Relaxed structures: Fm-3m NaCl(100) on Fm-3m HfO2(110)

6 cells of NaCl(100) on 5 of HfO2(110), with [01-3] along [1-11]; the film is strained by +1.5% and −4.3% in the plane and +0.8% along its normal. The learned potential PET-MAD placed the film on the substrate, for up to three pairs of terminations. DFT then relaxed up to 6 Å on each side of the interface, with the rest of the substrate held and the rest of the film rigid, and the same atoms of each slab alone.

The interface (42 Cl, 55 Hf, 42 Na and 110 O atoms), relaxed in r2SCAN+rVV10:
249
Lattice="-7.1247 5.0379 0 -3.5624 -10.0759 0 0 0 51.2" pbc="T T F"
O -8.905 -6.252 6.612
O -5.343 -6.252 6.612
O -8.905 -3.826 6.614
O -5.343 -3.826 6.614
O -1.781 -3.826 6.614
O -8.905 -1.214 6.612
O -5.343 -1.214 6.612
O -1.781 -1.214 6.612
O -5.343 1.212 6.614
O -1.781 1.212 6.614
Hf -7.124 -5.042 6.869
Hf -3.561 -5.042 6.869
Hf -7.124 -0.004 6.869
Hf -3.561 -0.004 6.869
Hf -7.124 5.034 6.869
Hf -5.342 -7.559 8.267
Hf -8.904 -2.521 8.267
Hf -5.342 -2.521 8.267
Hf -1.779 -2.521 8.267
Hf -5.342 2.517 8.267
O -3.561 -8.814 8.439
O -7.123 -6.313 8.438
O -3.56 -6.313 8.438
O -7.124 -3.776 8.439
O -3.561 -3.776 8.439
O -7.123 -1.275 8.438
O -3.56 -1.275 8.438
O -7.124 1.262 8.439
O -3.561 1.262 8.439
O -7.123 3.763 8.438
O -5.343 -8.813 10.219
O -8.905 -6.293 10.218
O -5.343 -6.293 10.218
O -8.905 -3.775 10.219
O -5.343 -3.775 10.219
O -1.78 -3.775 10.219
O -8.905 -1.255 10.218
O -5.343 -1.255 10.218
O -1.781 -1.255 10.218
O -5.343 1.263 10.219
Hf -7.125 -5.038 10.291
Hf -3.563 -5.038 10.291
Hf -7.125 0 10.291
Hf -3.563 0 10.291
Hf -0.001 0 10.291
O -3.562 -8.816 12.004
Hf -5.343 -7.557 12.004
O -7.125 -6.297 12.004
O -3.562 -6.297 12.004
O -7.125 -3.778 12.004
O -3.562 -3.778 12.004
Hf -8.906 -2.519 12.004
Hf -5.343 -2.519 12.004
Hf -1.781 -2.519 12.004
O -7.125 -1.259 12.004
O -3.562 -1.259 12.004
O -7.125 1.26 12.004
O -3.562 1.26 12.004
Hf -5.343 2.519 12.004
O -7.125 3.779 12.004
O -5.344 -6.297 13.785
Hf -7.125 -5.038 13.785
Hf -3.562 -5.038 13.785
O -8.906 -3.778 13.785
O -5.344 -3.779 13.785
O -1.781 -3.779 13.785
O -8.906 -1.259 13.785
O -5.343 -1.26 13.785
O -1.781 -1.259 13.785
Hf -7.125 0 13.785
Hf -3.562 0 13.785
Hf 0 0 13.785
O -5.343 1.26 13.785
O -1.781 1.26 13.785
O -5.343 3.779 13.785
O -3.562 -8.816 15.567
Hf -5.343 -7.557 15.567
O -7.125 -6.297 15.567
O -3.562 -6.297 15.567
O -7.125 -3.778 15.567
O -3.562 -3.778 15.567
Hf -8.906 -2.519 15.567
Hf -5.343 -2.519 15.567
Hf -1.781 -2.519 15.567
O -7.125 -1.259 15.567
O -3.562 -1.259 15.567
O -7.125 1.26 15.567
O -3.562 1.26 15.567
Hf -5.343 2.519 15.567
O -7.125 3.779 15.567
O -5.344 -6.297 17.348
Hf -7.125 -5.038 17.348
Hf -3.562 -5.038 17.348
O -8.906 -3.778 17.348
O -5.344 -3.779 17.348
O -1.781 -3.779 17.348
O -8.906 -1.259 17.348
O -5.343 -1.26 17.348
O -1.781 -1.259 17.348
Hf -7.125 0 17.348
Hf -3.562 0 17.348
Hf 0 0 17.348
O -5.343 1.26 17.348
O -1.781 1.26 17.348
O -5.343 3.779 17.348
O -3.562 -8.816 19.129
Hf -5.343 -7.557 19.129
O -7.125 -6.297 19.129
O -3.562 -6.297 19.129
O -7.125 -3.778 19.129
O -3.562 -3.778 19.129
Hf -8.906 -2.519 19.129
Hf -5.343 -2.519 19.129
Hf -1.781 -2.519 19.129
O -7.125 -1.259 19.129
O -3.562 -1.259 19.129
O -7.125 1.26 19.129
O -3.562 1.26 19.129
Hf -5.343 2.519 19.129
O -7.125 3.779 19.129
O -1.784 -1.007 20.822
Hf -3.576 -10.06 20.856
O -5.355 -8.593 20.946
O -8.911 -6.075 20.905
O -5.345 -6.075 20.925
Hf -7.134 -5.015 20.855
Hf -3.55 -4.994 20.868
O -8.901 -3.562 20.938
O -5.288 -3.557 20.944
O -8.89 -1.041 20.924
O -5.353 -1.04 20.933
Hf -3.556 0.013 20.861
Hf -7.124 0.054 20.855
O -5.389 1.487 20.945
O -1.786 -3.54 20.971
O -3.561 -9.006 22.712
O -7.159 -6.507 22.731
O -3.553 -6.507 22.72
O -7.078 -3.965 22.675
O -3.505 -1.467 22.721
O -3.616 1.072 22.705
O -7.174 3.568 22.724
Hf -5.357 -7.638 22.828
O -3.536 -3.98 22.77
Hf -8.893 -2.618 22.838
O -7.106 -1.476 22.795
O -7.153 1.037 22.752
Hf -5.314 -2.622 22.87
Hf -5.385 2.41 22.88
Hf -1.772 -2.673 23.002
Hf -7.131 -5.158 24.313
Hf -3.533 -0.111 24.332
Hf -7.154 4.936 24.34
Hf -3.556 -5.213 24.358
Hf -7.101 -0.166 24.379
O -5.344 -6.316 24.513
O -8.844 -3.865 24.463
O -5.37 -3.862 24.539
O -5.397 1.175 24.55
O -1.816 1.205 24.475
O -5.397 3.769 24.538
O -8.929 -1.306 24.578
O -5.266 -1.289 24.56
O -1.777 -1.263 24.615
O -1.749 -3.9 24.652
Na -5.425 -7.543 26.411
Na -8.742 -2.729 26.368
Na -5.093 -2.713 26.4
Na -5.257 2.501 26.369
Cl -3.537 -9.385 26.912
Cl -7.218 -5.31 26.973
Cl -3.829 -5.282 27.021
Cl -3.655 0.361 26.989
Cl -6.94 -0.974 27.118
Na -1.649 -4.351 27.765
Cl -7.086 2.46 28.118
Na -1.672 -0.743 28.203
Na -8.029 -5.962 30.196
Cl -3.42 -1.811 30.151
Na -6.189 -0.892 30.16
Cl -5.323 -6.82 30.42
Na -4.496 -4.304 30.529
Cl -7.113 -3.413 30.478
Cl -8.912 -0.081 30.452
Na -9.79 -2.614 30.578
Cl -0.077 -0.05 30.58
Na -2.688 0.797 30.728
Cl -5.192 1.535 30.704
Na -7.786 2.363 30.689
Na -5.309 -6.809 33.348
Cl -7.981 -5.97 33.348
Cl -4.418 -4.29 33.348
Na -7.09 -3.451 33.348
Cl -9.762 -2.611 33.348
Na -3.528 -1.771 33.348
Cl -6.2 -0.932 33.348
Na -8.871 -0.092 33.348
Cl -2.637 0.748 33.348
Na -5.309 1.587 33.348
Cl -7.981 2.427 33.348
Na -7.09 4.946 33.348
Cl -5.309 -6.809 36.147
Na -7.981 -5.97 36.147
Na -4.418 -4.29 36.147
Cl -7.09 -3.451 36.147
Na -9.762 -2.611 36.147
Cl -3.528 -1.771 36.147
Na -6.2 -0.932 36.147
Cl -8.871 -0.092 36.147
Na -2.637 0.748 36.147
Cl -5.309 1.587 36.147
Na -7.981 2.427 36.147
Cl -7.09 4.946 36.147
Na -5.309 -6.809 38.946
Cl -7.981 -5.97 38.946
Cl -4.418 -4.29 38.946
Na -7.09 -3.451 38.946
Cl -9.762 -2.611 38.946
Na -3.528 -1.771 38.946
Cl -6.2 -0.932 38.946
Na -8.871 -0.092 38.946
Cl -2.637 0.748 38.946
Na -5.309 1.587 38.946
Cl -7.981 2.427 38.946
Na -7.09 4.946 38.946
Cl -5.306 -6.806 41.731
Cl -7.087 -3.447 41.731
Cl -3.525 -1.768 41.731
Cl -8.868 -0.089 41.731
Cl -5.306 1.59 41.731
Cl -7.087 4.949 41.731
Na -7.968 -5.965 41.762
Na -4.406 -4.286 41.762
Na -9.749 -2.607 41.762
Na -6.187 -0.927 41.762
Na -2.625 0.752 41.762
Na -7.968 2.431 41.762
Na -5.302 -6.809 44.484
Na -7.083 -3.45 44.484
Na -3.521 -1.771 44.484
Na -8.865 -0.092 44.484
Na -5.302 1.588 44.484
Na -7.083 4.946 44.484
Cl -7.975 -5.97 44.596
Cl -4.413 -4.29 44.596
Cl -9.756 -2.611 44.596
Cl -6.194 -0.932 44.596
Cl -2.632 0.748 44.596
Cl -7.975 2.427 44.596

The strained slab of Fm-3m NaCl(100) alone (42 Cl and 42 Na atoms), relaxed in r2SCAN+rVV10:
84
Lattice="-7.1247 5.0379 0 -3.5624 -10.0759 0 0 0 30.24" pbc="T T F"
Cl -7.998 -6.012 6.676
Cl -4.439 -4.332 6.674
Cl -9.781 -2.653 6.681
Cl -6.217 -0.973 6.675
Cl -2.655 0.705 6.68
Cl -7.999 2.386 6.678
Na -5.328 -6.852 6.791
Na -7.112 -3.49 6.792
Na -3.545 -1.813 6.79
Na -8.887 -0.132 6.791
Na -5.324 1.545 6.794
Na -7.104 4.904 6.791
Cl -5.332 -6.851 9.536
Na -8 -6.013 9.5
Na -4.437 -4.332 9.489
Cl -7.112 -3.492 9.536
Na -9.781 -2.654 9.5
Cl -3.551 -1.812 9.534
Na -6.218 -0.973 9.496
Cl -8.894 -0.133 9.532
Na -2.656 0.705 9.497
Cl -5.332 1.546 9.536
Na -8.003 2.387 9.497
Cl -7.111 4.904 9.535
Na -5.334 -6.85 12.317
Cl -8.006 -6.01 12.317
Cl -4.444 -4.331 12.317
Na -7.115 -3.491 12.317
Cl -9.787 -2.652 12.317
Na -3.553 -1.812 12.317
Cl -6.225 -0.972 12.317
Na -8.897 -0.133 12.317
Cl -2.662 0.707 12.317
Na -5.334 1.547 12.317
Cl -8.006 2.386 12.317
Na -7.115 4.905 12.317
Cl -5.334 -6.85 15.117
Na -8.006 -6.01 15.117
Na -4.444 -4.331 15.117
Cl -7.115 -3.491 15.117
Na -9.787 -2.652 15.117
Cl -3.553 -1.812 15.117
Na -6.225 -0.972 15.117
Cl -8.897 -0.133 15.117
Na -2.662 0.707 15.117
Cl -5.334 1.547 15.117
Na -8.006 2.386 15.117
Cl -7.115 4.905 15.117
Na -5.334 -6.85 17.916
Cl -8.006 -6.01 17.916
Cl -4.444 -4.331 17.916
Na -7.115 -3.491 17.916
Cl -9.787 -2.652 17.916
Na -3.553 -1.812 17.916
Cl -6.225 -0.972 17.916
Na -8.897 -0.133 17.916
Cl -2.662 0.707 17.916
Na -5.334 1.547 17.916
Cl -8.006 2.386 17.916
Na -7.115 4.905 17.916
Cl -5.331 -6.847 20.7
Na -7.993 -6.006 20.732
Na -4.431 -4.327 20.732
Cl -7.112 -3.488 20.7
Na -9.774 -2.647 20.732
Cl -3.55 -1.809 20.7
Na -6.212 -0.968 20.732
Cl -8.893 -0.13 20.7
Na -2.65 0.711 20.732
Cl -5.331 1.55 20.7
Na -7.993 2.391 20.732
Cl -7.112 4.908 20.7
Na -5.327 -6.85 23.454
Na -7.109 -3.491 23.454
Na -3.546 -1.812 23.454
Na -8.89 -0.132 23.454
Na -5.327 1.547 23.454
Na -7.109 4.905 23.454
Cl -8 -6.01 23.566
Cl -4.438 -4.331 23.566
Cl -9.782 -2.652 23.566
Cl -6.219 -0.973 23.566
Cl -2.657 0.707 23.566
Cl -8 2.386 23.566
